Relaxed structures from a DFT study of a C dangling bond (backed by three Si) near the interface of SiO2 on the polar faces of 4H-SiC

They can include metastable forms and reference structures, such as a clean host or a free molecule. Learned potentials proposed many of the starting structures, and made any amorphous part.

A reaction's end (C91H9O63Si120, net moment 1 μB), relaxed in r2SCAN:
283
Lattice="11.0972 0 0 -0.4268 11.089 0 -0.8096 0.6209 25.9901" pbc="T T T"
C 4.061 4.641 0.502
C 4.931 1.637 0.645
C 3.169 7.629 0.622
C 7.96 1.045 0.736
C 0.97 5.306 0.725
C 6.159 6.869 0.697
C 8.276 9.037 0.698
C 10.849 0.124 0.767
C 1.885 2.389 0.758
C 10.009 3.061 0.789
C 7.032 3.896 0.774
C 9.186 6.075 0.803
C 0.184 8.298 0.82
C 5.301 9.821 0.785
C 2.315 10.566 0.756
Si 3.625 2.903 1.23
Si 2.753 5.858 1.167
Si 6.594 2.18 1.344
Si 5.738 5.136 1.29
Si 7.855 7.328 1.345
Si 4.876 8.089 1.33
Si 1.897 8.824 1.342
Si 7.031 10.328 1.272
Si 1.459 0.668 1.38
Si 0.604 3.585 1.383
Si 8.736 4.327 1.388
Si -0.225 6.591 1.434
Si 9.983 9.51 1.379
Si 4.031 11.048 1.361
Si 9.63 1.374 1.497
C 2.75 5.848 3.123
C 6.594 2.156 3.233
C 3.619 2.903 3.16
C 5.728 5.116 3.192
C 7.876 7.324 3.229
C 4.877 8.076 3.215
C 1.906 8.81 3.232
C 7.033 10.316 3.192
C 4.033 11.041 3.241
C 1.468 0.673 3.26
C 9.6 1.394 3.331
C 0.618 3.614 3.261
C 8.734 4.363 3.261
C -0.223 6.575 3.288
C 9.998 9.528 3.26
Si 5.309 3.391 3.84
Si 2.34 4.13 3.82
Si 4.447 6.345 3.822
Si 1.496 7.076 3.85
Si 6.591 8.575 3.835
Si 6.17 0.434 3.86
Si 3.184 1.183 3.856
Si 0.209 1.9 3.921
Si 8.297 2.638 3.889
Si 10.444 4.848 3.892
Si 7.437 5.6 3.853
Si 9.581 7.809 3.887
Si 3.607 9.311 3.865
Si 0.619 10.031 3.88
Si 8.725 10.756 3.9
C 5.312 3.384 5.743
C 2.342 4.129 5.734
C 7.441 5.6 5.745
C 4.453 6.347 5.728
C 1.493 7.077 5.747
C 6.59 8.569 5.736
C 6.169 0.421 5.754
C 3.183 1.177 5.76
C 0.2 1.901 5.795
C 8.296 2.636 5.771
C 10.442 4.853 5.771
C 9.584 7.811 5.77
C 3.607 9.307 5.761
C 0.621 10.033 5.775
C 8.723 10.759 5.78
Si 1.481 0.672 6.405
Si 9.578 1.4 6.389
Si 6.585 2.142 6.38
Si 3.612 2.897 6.388
Si 0.639 3.632 6.383
Si 8.726 4.365 6.375
Si 5.729 5.115 6.362
Si 2.762 5.848 6.383
Si -0.217 6.582 6.374
Si 7.864 7.331 6.365
Si 4.884 8.07 6.372
Si 1.907 8.802 6.391
Si 10.01 9.536 6.401
Si 7.014 10.281 6.397
Si 4.036 11.03 6.392
C 5.726 5.116 8.247
C 7.862 7.337 8.242
C 1.478 0.675 8.295
C 9.576 1.396 8.262
C 6.581 2.131 8.263
C 3.613 2.89 8.288
C 0.643 3.633 8.263
C 8.73 4.362 8.253
C 2.759 5.846 8.283
C -0.213 6.586 8.251
C 4.886 8.068 8.269
C 1.906 8.801 8.283
C 10.011 9.54 8.286
C 7.014 10.284 8.29
C 4.034 11.025 8.29
Si 6.992 3.863 8.844
Si 9.162 6.118 8.834
Si 7.873 0.922 8.921
Si 4.882 1.656 8.944
Si 1.909 2.406 8.93
Si 10.038 3.111 8.857
Si 4.033 4.613 8.923
Si 1.052 5.351 8.916
Si 6.163 6.835 8.895
Si 3.188 7.57 8.921
Si 0.197 8.305 8.907
Si 8.296 9.05 8.909
Si 5.308 9.788 8.927
Si 2.331 10.527 8.921
Si -0.665 11.271 8.914
C 10.049 3.099 10.719
C 6.983 3.852 10.696
C 9.161 6.123 10.684
C 7.877 0.926 10.833
C 1.906 2.413 10.837
C 4.037 4.613 10.831
C 1.05 5.347 10.827
C 6.165 6.833 10.793
C 3.191 7.571 10.829
C 0.192 8.299 10.799
C 8.295 9.049 10.805
C 5.308 9.787 10.832
C 2.326 10.528 10.81
C -0.669 11.278 10.807
C 4.879 1.654 10.874
Si 8.731 4.358 11.115
Si 1.471 0.679 11.419
Si 5.77 5.096 11.401
Si -0.259 6.565 11.409
Si 7.88 7.303 11.4
Si 1.895 8.803 11.429
Si 10.012 9.546 11.408
Si 9.585 1.429 11.463
Si 6.604 2.167 11.461
Si 3.6 2.905 11.508
Si 0.602 3.625 11.466
Si 2.763 5.847 11.465
Si 4.9 8.063 11.473
Si 7.019 10.282 11.45
Si 4.02 11.001 11.487
C 8.736 4.341 12.84
C 1.475 0.68 13.276
C 5.813 5.082 13.283
C -0.287 6.536 13.311
C 7.899 7.273 13.297
C 1.876 8.799 13.304
C 10.014 9.561 13.279
C 7.02 10.281 13.339
C 9.582 1.454 13.444
C 6.617 2.178 13.396
C 0.563 3.628 13.42
C 2.781 5.861 13.372
C 4.917 8.056 13.417
C 4.018 10.982 13.41
C 3.581 2.923 13.472
Si 7.634 5.44 13.815
Si 8.353 2.881 13.898
Si 10.193 4.795 13.867
Si 4.552 6.3 13.938
Si 1.418 7.075 13.91
Si 9.594 7.817 13.863
Si 0.616 10.048 13.899
Si 8.727 10.779 13.946
Si 6.167 0.427 13.975
Si 3.162 1.149 13.972
Si 0.224 1.876 14.005
Si 5.346 3.414 13.976
Si 6.66 8.528 13.977
Si 3.554 9.217 14.044
Si 2.245 4.196 14.054
C 8.717 4.41 15.165
H 1.257 7.15 15.357
O 9.536 7.949 15.495
O 0.67 10.215 15.546
O 6.055 0.422 15.591
O 2.958 1.03 15.605
O 5.507 3.623 15.609
O 4.787 6.163 15.569
O 6.984 8.565 15.611
O 8.731 10.52 15.58
O 0.429 1.664 15.667
O 1.99 4.477 15.672
O 3.325 8.938 15.662
Si 8.482 9.008 16.147
Si 1.532 0.549 16.233
H 8.697 4.45 16.252
Si 5.181 4.912 16.536
H 10.394 1.743 17.102
Si 2.392 5.126 17.112
O 2.433 6.743 17.108
Si 3.074 8.238 17.12
Si 6.217 0.734 17.153
O 7.442 1.77 17.323
O 3.874 4.565 17.424
O 4.878 1.441 17.748
O 6.271 5.277 17.667
O 8.746 8.95 17.716
O 4.536 8.165 17.794
O 1.225 11.507 17.833
O 6.074 10.392 17.875
O 10.009 1.512 17.96
O 2.086 9.102 18.069
O 1.492 4.568 18.336
Si 8.6 2.136 18.391
O 8.715 3.759 18.521
Si 5.571 9.053 18.645
O 8.943 6.465 18.704
Si 8.383 7.971 18.946
Si 1.47 10.323 18.94
Si 4.55 2.202 19.145
O 6.771 8.052 19.057
O 2.986 2.582 19.272
Si 5.878 5.028 19.263
O 5.483 3.471 19.414
Si 8.697 5.06 19.49
O 0.047 10.016 19.631
Si 1.877 3.682 19.654
H 4.828 5.921 19.74
O 8.153 1.433 19.782
O 4.839 9.541 19.987
O 7.224 5.215 20.145
O 0.522 2.975 20.195
O 2.491 10.661 20.174
O 4.963 1.15 20.293
O 9.043 8.569 20.281
O 9.797 4.845 20.647
Si 4.044 10.754 20.674
Si 10.091 9.677 20.807
O 2.441 4.62 20.879
Si 8.662 1.144 21.283
Si -0.519 3.58 21.297
O 9.248 10.963 21.317
O 9.521 2.451 21.735
O 1.067 6.677 21.733
O -0.2 9.001 22.041
O 7.341 0.908 22.213
Si 1.656 5.227 22.169
O 4.498 10.661 22.227
O 0.415 4.197 22.494
Si 0.21 7.614 22.743
Si 5.603 11.518 23.065
O 9.99 6.729 23.157
O 2.535 5.495 23.503
O 5.212 1.58 23.818
O 1.179 7.88 24.022
O 8.811 4.469 24.102
O 4.123 3.707 24.234
H 9.918 8.751 24.249
O 9.794 2.079 24.332
O 5.078 6.003 24.307
O 3.948 8.206 24.27
O 6.687 8.259 24.281
O 2.363 10.115 24.326
O 8.645 10.477 24.321
O 6.11 10.647 24.316
O -0.016 11.245 24.338
O 2.617 1.587 24.366
Si 9.594 5.873 24.464
Si 3.682 5.182 24.606
Si 4.072 2.208 24.749
Si 5.327 7.525 24.819
Si 2.445 8.562 24.759
Si 7.295 9.698 24.839
Si 1.489 11.324 24.903
Si 9.627 11.668 24.896
Si 8.794 3.139 25.053
O 7.454 2.137 25.325
O -0.093 5.668 25.285
O 8.559 6.772 25.344
H 0.991 3.02 25.653
H 6.254 4.505 25.669
H -0.656 8.864 25.702
H 4.458 10.453 25.682

A reaction's end (C91H9O63Si120, net moment 1 μB), relaxed in r2SCAN:
283
Lattice="11.0972 0 0 -0.4268 11.089 0 -0.8096 0.6209 25.9901" pbc="T T T"
C 4.06 4.648 0.495
C 4.932 1.642 0.642
C 3.172 7.635 0.608
C 7.958 1.054 0.732
C 0.971 5.311 0.719
C 6.163 6.876 0.692
C 8.276 9.047 0.692
C 2.316 10.576 0.748
C 10.847 0.135 0.761
C 1.883 2.395 0.754
C 10.006 3.071 0.785
C 7.031 3.902 0.771
C 9.183 6.077 0.801
C 5.3 9.828 0.783
C 0.188 8.309 0.966
Si 3.625 2.909 1.225
Si 2.753 5.865 1.159
Si 6.593 2.187 1.342
Si 5.737 5.143 1.285
Si 7.858 7.336 1.341
Si 4.878 8.095 1.324
Si 1.914 8.835 1.333
Si 7.029 10.336 1.269
Si 1.458 0.674 1.376
Si 0.602 3.59 1.379
Si 8.733 4.332 1.39
Si -0.23 6.582 1.434
Si 9.972 9.529 1.377
Si 4.031 11.055 1.358
Si 9.628 1.383 1.493
C 2.749 5.853 3.118
C 6.592 2.161 3.23
C 3.618 2.908 3.156
C 5.727 5.122 3.188
C 7.877 7.33 3.226
C 4.878 8.08 3.21
C 1.912 8.816 3.235
C 7.031 10.323 3.189
C 4.032 11.046 3.238
C 1.467 0.678 3.256
C 9.598 1.4 3.329
C 0.616 3.617 3.258
C 8.731 4.366 3.262
C -0.226 6.573 3.294
C 9.993 9.538 3.267
Si 5.308 3.397 3.837
Si 2.339 4.135 3.816
Si 4.447 6.35 3.818
Si 1.496 7.08 3.846
Si 6.591 8.58 3.831
Si 6.168 0.44 3.858
Si 3.183 1.188 3.853
Si 0.208 1.904 3.918
Si 8.294 2.643 3.889
Si 10.441 4.847 3.894
Si 7.436 5.605 3.85
Si 9.58 7.814 3.885
Si 3.611 9.317 3.865
Si 0.619 10.036 3.877
Si 8.72 10.766 3.901
C 5.311 3.388 5.74
C 2.341 4.132 5.73
C 7.44 5.604 5.743
C 4.452 6.35 5.725
C 1.492 7.08 5.744
C 6.589 8.573 5.733
C 6.168 0.425 5.752
C 3.182 1.18 5.757
C 0.199 1.904 5.793
C 8.294 2.639 5.769
C 10.44 4.854 5.772
C 9.583 7.815 5.769
C 3.608 9.311 5.76
C 0.621 10.037 5.772
C 8.721 10.764 5.781
Si 1.48 0.675 6.403
Si 9.577 1.404 6.388
Si 6.583 2.145 6.378
Si 3.611 2.9 6.385
Si 0.638 3.635 6.382
Si 8.725 4.368 6.374
Si 5.728 5.118 6.36
Si 2.761 5.851 6.38
Si -0.218 6.585 6.371
Si 7.863 7.335 6.363
Si 4.884 8.073 6.371
Si 1.907 8.805 6.388
Si 10.009 9.539 6.399
Si 7.012 10.285 6.396
Si 4.035 11.034 6.39
C 5.725 5.118 8.245
C -0.214 6.588 8.248
C 7.861 7.339 8.24
C 1.477 0.677 8.293
C 9.575 1.399 8.261
C 6.579 2.134 8.261
C 3.612 2.892 8.286
C 0.643 3.634 8.261
C 8.729 4.364 8.252
C 2.758 5.848 8.28
C 4.885 8.07 8.267
C 1.906 8.803 8.28
C 10.01 9.542 8.284
C 7.012 10.286 8.288
C 4.033 11.027 8.288
Si 6.99 3.864 8.842
Si 9.161 6.12 8.832
Si 7.872 0.924 8.919
Si 4.881 1.658 8.942
Si 1.909 2.407 8.928
Si 10.037 3.113 8.856
Si 4.032 4.615 8.921
Si 1.051 5.353 8.914
Si 6.163 6.837 8.892
Si 3.187 7.572 8.919
Si 0.196 8.307 8.905
Si 8.295 9.052 8.907
Si 5.307 9.79 8.925
Si 2.33 10.529 8.918
Si -0.666 11.273 8.912
C 10.049 3.099 10.718
C 6.982 3.853 10.694
C 9.16 6.123 10.682
C 7.876 0.926 10.831
C 1.906 2.413 10.835
C 4.036 4.614 10.829
C 1.05 5.347 10.825
C 6.164 6.834 10.791
C 3.191 7.572 10.826
C 0.191 8.3 10.796
C 8.294 9.049 10.802
C 5.308 9.788 10.83
C 2.325 10.528 10.807
C -0.67 11.278 10.805
C 4.878 1.655 10.872
Si 8.73 4.359 11.113
Si 1.47 0.679 11.417
Si 5.769 5.096 11.399
Si -0.26 6.565 11.406
Si 7.88 7.303 11.398
Si 1.895 8.803 11.426
Si 10.011 9.547 11.406
Si 7.019 10.282 11.448
Si 9.584 1.429 11.462
Si 6.603 2.167 11.459
Si 3.599 2.905 11.506
Si 0.601 3.626 11.464
Si 2.762 5.848 11.463
Si 4.899 8.063 11.471
Si 4.019 11.001 11.485
C 8.736 4.34 12.838
C 1.474 0.679 13.274
C 5.812 5.082 13.281
C -0.288 6.535 13.309
C 7.898 7.272 13.295
C 1.876 8.798 13.302
C 10.014 9.56 13.276
C 7.019 10.279 13.337
C 9.581 1.453 13.443
C 6.617 2.176 13.394
C 0.562 3.627 13.418
C 2.78 5.86 13.37
C 4.916 8.055 13.415
C 4.016 10.981 13.407
C 3.58 2.922 13.47
Si 7.633 5.44 13.813
Si 8.353 2.88 13.896
Si 10.193 4.795 13.865
Si 4.551 6.299 13.936
Si 1.418 7.075 13.908
Si 9.594 7.816 13.861
Si 0.615 10.046 13.896
Si 8.726 10.777 13.946
Si 6.166 0.425 13.971
Si 3.161 1.148 13.972
Si 0.223 1.875 14.004
Si 5.345 3.413 13.974
Si 6.659 8.527 13.975
Si 3.554 9.216 14.042
Si 2.244 4.195 14.05
C 8.716 4.409 15.164
H 1.256 7.15 15.354
O 9.536 7.946 15.493
O 0.669 10.211 15.542
O 6.055 0.415 15.587
O 2.956 1.027 15.604
O 5.506 3.621 15.607
O 4.786 6.161 15.567
O 6.984 8.561 15.61
O 8.73 10.516 15.58
O 0.428 1.66 15.665
O 1.988 4.474 15.667
O 3.325 8.935 15.66
Si 8.482 9.004 16.147
Si 1.529 0.544 16.231
H 8.697 4.449 16.25
Si 5.179 4.91 16.534
Si 6.217 0.723 17.149
H 10.394 1.737 17.101
Si 2.389 5.122 17.107
O 2.431 6.738 17.105
Si 3.075 8.232 17.118
O 7.441 1.761 17.319
O 3.872 4.561 17.419
O 4.878 1.427 17.742
O 6.268 5.274 17.666
O 8.747 8.939 17.716
O 4.537 8.157 17.791
O 1.216 11.496 17.831
O 6.078 10.381 17.87
O 10.007 1.502 17.956
O 2.087 9.096 18.066
O 1.488 4.56 18.328
Si 8.598 2.124 18.389
O 8.711 3.746 18.521
Si 5.572 9.045 18.643
O 8.939 6.451 18.702
Si 8.384 7.959 18.946
Si 1.467 10.313 18.939
Si 4.546 2.192 19.137
O 6.772 8.045 19.059
O 2.979 2.563 19.251
Si 5.873 5.02 19.26
O 5.474 3.464 19.405
Si 8.692 5.047 19.49
Si 1.872 3.663 19.64
O 0.05 9.996 19.637
H 4.824 5.915 19.739
O 8.152 1.416 19.777
O 4.838 9.536 19.982
O 7.218 5.203 20.144
O 0.514 2.962 20.181
O 2.488 10.655 20.17
O 4.959 1.145 20.289
O 9.051 8.546 20.282
O 9.789 4.829 20.65
Si 4.041 10.749 20.668
Si 10.093 9.657 20.814
O 2.447 4.591 20.867
Si 8.66 1.125 21.279
Si -0.522 3.562 21.291
O 9.243 10.942 21.314
O 9.521 2.43 21.729
O 1.063 6.644 21.701
O -0.202 8.987 22.057
O 7.336 0.893 22.206
Si 1.66 5.2 22.154
O 4.49 10.655 22.222
O 0.418 4.174 22.484
Si 0.236 7.59 22.725
Si 5.594 11.513 23.059
O 10.004 6.743 23.165
O 2.542 5.466 23.484
O 5.208 1.582 23.804
O 1.247 7.842 23.971
O 8.813 4.476 24.089
O 4.154 3.714 24.244
O 9.794 2.098 24.332
O 5.073 6.022 24.297
O 3.974 8.245 24.269
O 6.704 8.268 24.279
O 2.343 10.12 24.314
O 8.62 10.52 24.303
O 6.089 10.646 24.318
O -0.02 11.275 24.33
O 2.621 1.598 24.363
H -1.066 8.871 24.383
Si 9.593 5.879 24.459
Si 3.686 5.186 24.598
Si 4.079 2.212 24.746
Si 2.459 8.568 24.742
Si 5.339 7.539 24.813
Si 7.293 9.717 24.832
Si 10.047 0.595 24.887
Si 1.483 11.336 24.894
Si 8.789 3.152 25.048
H -0.787 8.696 25.058
O 7.45 2.148 25.321
O -0.093 5.675 25.281
O 8.541 6.751 25.341
H 0.989 3.026 25.649
H 6.256 4.511 25.667
H 4.457 10.46 25.681

A reaction's end (C91H9O63Si120, net moment 1 μB), relaxed in r2SCAN:
283
Lattice="11.0972 0 0 -0.4268 11.089 0 -0.8096 0.6209 25.9901" pbc="T T T"
C 4.059 4.627 0.499
C 4.935 1.634 0.645
C 3.166 7.623 0.625
C 7.971 1.041 0.714
C 0.973 5.301 0.72
C 6.152 6.86 0.681
C 8.289 9.022 0.676
C 10.859 0.124 0.757
C 1.889 2.383 0.754
C 10.014 3.064 0.784
C 7.037 3.891 0.765
C 9.185 6.071 0.806
C 0.191 8.295 0.795
C 5.306 9.814 0.764
C 2.323 10.56 0.754
Si 3.628 2.895 1.231
Si 2.757 5.85 1.163
Si 7.042 10.317 1.232
Si 6.602 2.173 1.333
Si 5.737 5.128 1.281
Si 7.846 7.328 1.333
Si 4.878 8.085 1.318
Si 1.901 8.821 1.342
Si 1.465 0.663 1.375
Si 0.609 3.579 1.379
Si 8.737 4.318 1.385
Si -0.217 6.59 1.425
Si 9.986 9.507 1.359
Si 4.04 11.041 1.353
Si 9.637 1.369 1.485
C 2.752 5.842 3.118
C 6.6 2.151 3.222
C 3.623 2.897 3.158
C 5.73 5.111 3.184
C 7.877 7.32 3.218
C 4.88 8.072 3.204
C 1.908 8.806 3.228
C 10.004 9.524 3.245
C 7.039 10.311 3.168
C 4.04 11.035 3.233
C 1.473 0.669 3.255
C 9.605 1.391 3.321
C 0.622 3.611 3.256
C 8.737 4.36 3.255
C -0.22 6.574 3.276
Si 6.177 0.427 3.847
Si 5.314 3.386 3.833
Si 2.344 4.125 3.816
Si 7.438 5.597 3.845
Si 4.451 6.341 3.814
Si 1.5 7.073 3.844
Si 6.594 8.574 3.822
Si 3.19 1.177 3.851
Si 0.213 1.896 3.913
Si 8.301 2.633 3.881
Si 10.448 4.846 3.884
Si 9.582 7.808 3.875
Si 3.611 9.307 3.858
Si 0.621 10.028 3.873
Si 8.728 10.752 3.884
C 6.174 0.417 5.743
C 5.316 3.381 5.735
C 2.346 4.125 5.728
C 7.444 5.597 5.737
C 4.456 6.343 5.72
C 1.495 7.073 5.74
C 6.592 8.567 5.725
C 3.187 1.173 5.754
C 0.203 1.898 5.788
C 8.3 2.633 5.762
C 10.445 4.851 5.763
C 9.586 7.809 5.76
C 3.61 9.304 5.753
C 0.623 10.03 5.768
C 8.726 10.756 5.768
Si 1.484 0.669 6.399
Si 9.581 1.396 6.38
Si 6.588 2.138 6.371
Si 3.616 2.893 6.381
Si 0.642 3.63 6.377
Si 8.729 4.363 6.367
Si 5.732 5.112 6.355
Si 2.765 5.845 6.377
Si -0.215 6.58 6.366
Si 7.866 7.329 6.356
Si 4.888 8.067 6.364
Si 1.91 8.799 6.384
Si 10.012 9.533 6.392
Si 7.018 10.278 6.388
Si 4.041 11.027 6.384
C 8.732 4.36 8.245
C 5.728 5.114 8.24
C -0.211 6.585 8.243
C 7.864 7.335 8.233
C 1.481 0.673 8.289
C 9.579 1.394 8.254
C 6.583 2.129 8.256
C 3.616 2.888 8.281
C 0.646 3.631 8.256
C 2.761 5.844 8.276
C 4.889 8.066 8.261
C 1.909 8.799 8.275
C 10.013 9.538 8.278
C 7.016 10.282 8.281
C 4.037 11.023 8.282
Si 10.04 3.109 8.85
Si 6.994 3.86 8.837
Si 9.164 6.117 8.827
Si 7.876 0.92 8.914
Si 4.885 1.654 8.937
Si 1.912 2.404 8.923
Si 4.035 4.611 8.916
Si 1.054 5.349 8.909
Si 6.166 6.833 8.887
Si 3.19 7.568 8.915
Si 0.199 8.304 8.9
Si 8.298 9.049 8.902
Si 5.311 9.786 8.919
Si 2.333 10.525 8.914
Si -0.663 11.269 8.907
C 10.051 3.098 10.712
C 6.985 3.851 10.689
C 9.162 6.122 10.677
C 7.879 0.925 10.826
C 1.908 2.412 10.83
C 4.038 4.612 10.825
C 1.052 5.346 10.821
C 6.167 6.832 10.786
C 3.193 7.57 10.822
C 0.194 8.298 10.792
C 8.296 9.048 10.798
C 5.31 9.786 10.825
C 2.328 10.527 10.803
C -0.667 11.277 10.8
C 4.881 1.653 10.868
Si 8.732 4.357 11.108
Si 1.473 0.678 11.413
Si 5.771 5.095 11.395
Si -0.257 6.564 11.402
Si 7.882 7.302 11.394
Si 1.897 8.802 11.423
Si 10.014 9.545 11.402
Si 7.021 10.282 11.444
Si 9.587 1.428 11.456
Si 6.606 2.166 11.455
Si 3.601 2.903 11.503
Si 0.604 3.624 11.46
Si 2.764 5.846 11.459
Si 4.902 8.062 11.467
Si 4.022 11 11.481
C 8.738 4.341 12.833
C 1.476 0.679 13.271
C 5.814 5.082 13.277
C -0.286 6.537 13.306
C 7.9 7.273 13.292
C 1.878 8.799 13.299
C 10.016 9.561 13.273
C 7.02 10.282 13.334
C 9.584 1.455 13.437
C 6.619 2.178 13.39
C 0.564 3.628 13.415
C 2.782 5.861 13.366
C 4.918 8.056 13.412
C 4.018 10.982 13.404
C 3.582 2.922 13.467
Si 7.635 5.44 13.808
Si 8.355 2.881 13.891
Si 10.194 4.795 13.861
Si 4.552 6.3 13.931
Si 1.42 7.075 13.905
Si 9.595 7.818 13.858
Si 0.617 10.047 13.894
Si 8.728 10.78 13.939
Si 6.167 0.429 13.971
Si 3.163 1.149 13.968
Si 0.225 1.876 14.001
Si 5.347 3.414 13.97
Si 2.245 4.197 14.05
Si 6.661 8.529 13.972
Si 3.556 9.217 14.04
C 8.718 4.41 15.159
H 1.26 7.15 15.352
O 9.536 7.951 15.49
O 0.671 10.215 15.542
O 6.048 0.431 15.588
O 2.958 1.03 15.601
O 5.507 3.624 15.603
O 4.785 6.163 15.563
O 6.986 8.568 15.606
O 8.732 10.524 15.573
O 0.429 1.662 15.663
O 1.988 4.481 15.668
O 3.327 8.94 15.658
Si 8.484 9.013 16.142
Si 1.532 0.548 16.231
H 8.698 4.45 16.244
Si 5.179 4.912 16.53
H 10.388 1.743 17.102
Si 2.392 5.129 17.108
O 2.438 6.746 17.106
Si 3.077 8.242 17.119
Si 6.21 0.746 17.15
O 7.436 1.784 17.313
O 3.873 4.564 17.418
O 6.267 5.282 17.661
O 8.75 8.962 17.71
O 4.873 1.452 17.752
O 4.538 8.175 17.795
O 1.225 11.507 17.832
O 6.072 10.405 17.871
O 10.001 1.521 17.96
O 2.089 9.106 18.068
O 1.491 4.576 18.334
Si 8.591 2.152 18.384
O 8.714 3.774 18.509
Si 5.572 9.066 18.645
O 8.942 6.478 18.694
Si 8.386 7.984 18.941
Si 1.478 10.326 18.944
O 6.774 8.065 19.052
Si 4.547 2.211 19.152
O 2.983 2.597 19.287
Si 5.873 5.038 19.257
O 5.479 3.482 19.415
Si 8.692 5.074 19.478
O 0.06 10.012 19.643
Si 1.87 3.696 19.659
H 4.822 5.933 19.73
O 8.137 1.462 19.777
O 4.848 9.553 19.99
O 7.22 5.23 20.136
O 0.515 2.989 20.201
O 2.5 10.666 20.176
O 4.962 1.161 20.299
O 9.049 8.575 20.276
O 9.788 4.861 20.64
Si 4.053 10.764 20.684
Si 10.084 9.694 20.807
O 2.417 4.648 20.884
Si 8.648 1.161 21.277
Si -0.534 3.594 21.295
O 9.239 10.986 21.285
O 9.507 2.467 21.735
O 1.046 6.703 21.757
O -0.24 9.036 22.073
O 7.334 0.92 22.207
Si 1.634 5.245 22.178
O 4.506 10.667 22.236
O 0.385 4.225 22.497
Si 0.185 7.647 22.75
Si 5.633 11.485 23.091
O 9.95 6.802 23.19
O 2.506 5.493 23.518
O 5.246 1.535 23.877
O 8.811 4.473 24.087
O 1.103 7.917 24.06
O 4.105 3.682 24.209
O 3.883 8.131 24.249
O 6.6 8.22 24.206
O 9.854 2.121 24.34
O 5.064 5.963 24.307
O 2.378 10.103 24.33
O 6.183 10.589 24.297
O 8.667 10.554 24.272
O 0.008 11.252 24.331
O 2.634 1.573 24.361
Si 9.603 5.86 24.444
Si 3.666 5.155 24.602
Si 4.085 2.192 24.753
Si 5.284 7.495 24.796
H 8.626 8.327 24.83
Si 2.414 8.55 24.767
Si 7.396 9.605 24.778
Si 10.079 0.603 24.879
Si 1.505 11.316 24.901
Si 8.813 3.143 25.048
O 7.482 2.136 25.308
O -0.099 5.669 25.277
O 8.523 6.734 25.337
H 0.998 3.013 25.649
H 6.261 4.503 25.66
H -0.617 8.884 25.688
H 4.464 10.441 25.66
